Relaxed crystal structures

CuAlTeS (I212121), relaxed in HSE06:
{"group": "I2_12_12_1", "cell": {"a": 5.759, "b": 5.697, "c": 11.184}, "sites": [["Cu", "4c", 0, 0.25, 0.3521], ["Al", "4c", 0, 0.25, 0.8608], ["S", "4a", 0.2702, 0, 0.25], ["Te", "4b", 0.25, 0.5091, 0]]}

Mg2TeS (P-4m2), relaxed in HSE06:
{"group": "P-4m2", "cell": {"a": 4.301, "c": 6.006}, "sites": [["Mg", "2g", 0, 0.5, 0.2144], ["S", "1a", 0, 0, 0], ["Te", "1c", 0.5, 0.5, 0.5]]}

Be2TeSe (Pna21), relaxed in HSE06:
{"group": "Pna2_1", "cell": {"a": 6.58, "b": 7.599, "c": 6.269}, "sites": [["Te", "4a", 0.0868, 0.6239, 0], ["Se", "4a", 0.0781, 0.126, -0.0005], ["Be", "4a", 0.071, 0.1119, 0.3593], ["Be", "4a", 0.0973, 0.6379, 0.3879]]}

Be4TeSe3 (Pmn21), relaxed in HSE06:
{"group": "Pmn2_1", "cell": {"a": 7.432, "b": 6.429, "c": 6.126}, "sites": [["Te", "2a", 0, 0.8355, 0], ["Se", "2a", 0, 0.1741, 0.4997], ["Se", "4b", 0.2511, 0.3351, -0.0002], ["Be", "2a", 0, 0.8385, 0.3946], ["Be", "2a", 0, 0.1882, 0.8662], ["Be", "4b", 0.2373, 0.3423, 0.3668]]}

Be4TeS3 (Pmn21), relaxed in HSE06:
{"group": "Pmn2_1", "cell": {"a": 7.124, "b": 6.163, "c": 5.866}, "sites": [["Te", "2a", 0, 0.8374, 0], ["S", "2a", 0, 0.1794, 0.4993], ["S", "4b", 0.2516, 0.3366, -0.0005], ["Be", "2a", 0, 0.8419, 0.4085], ["Be", "2a", 0, 0.2024, 0.8612], ["Be", "4b", 0.2294, 0.3483, 0.3621]]}

Be4TeS3 (Pmc21), relaxed in HSE06:
{"group": "Pmc2_1", "cell": {"a": 7.136, "b": 6.166, "c": 11.694}, "sites": [["Te", "2a", 0, 0.6663, 0], ["Te", "2b", 0.5, -0.001, 0.2523], ["S", "2b", 0.5, 0.6555, 0.0004], ["S", "4c", 0.2502, 0.1699, 0.0012], ["S", "2a", 0, 0.0004, 0.2513], ["S", "4c", 0.2488, 0.5007, 0.2509], ["Be", "2a", 0, 0.6711, 0.2025], ["Be", "2b", 0.5, 0.6341, 0.1814], ["Be", "4c", 0.2282, 0.1807, 0.1849], ["Be", "2b", 0.5, 0.006, 0.4567], ["Be", "2a", 0, 0.9726, 0.4325], ["Be", "4c", 0.2711, 0.5131, 0.4318]]}

Be5TeS4 (P21), relaxed in HSE06:
{"group": "P2_1", "cell": {"a": 6.114, "b": 5.821, "c": 9.35, "beta": 109.16}, "sites": [["Te", "2a", 0.7381, 0, 0.8011], ["S", "2a", 0.9243, -0.002, 0.2086], ["S", "2a", 0.1332, -0.0051, 0.5934], ["S", "2a", 0.3366, -0.0011, -0.0009], ["S", "2a", 0.5331, -0.0012, 0.3978], ["Be", "2a", 0.7411, 0.4099, 0.802], ["Be", "2a", 0.8976, 0.361, 0.2032], ["Be", "2a", 0.1376, 0.367, 0.5964], ["Be", "2a", 0.3371, 0.3618, 0.9792], ["Be", "2a", 0.5545, 0.3621, 0.4201]]}
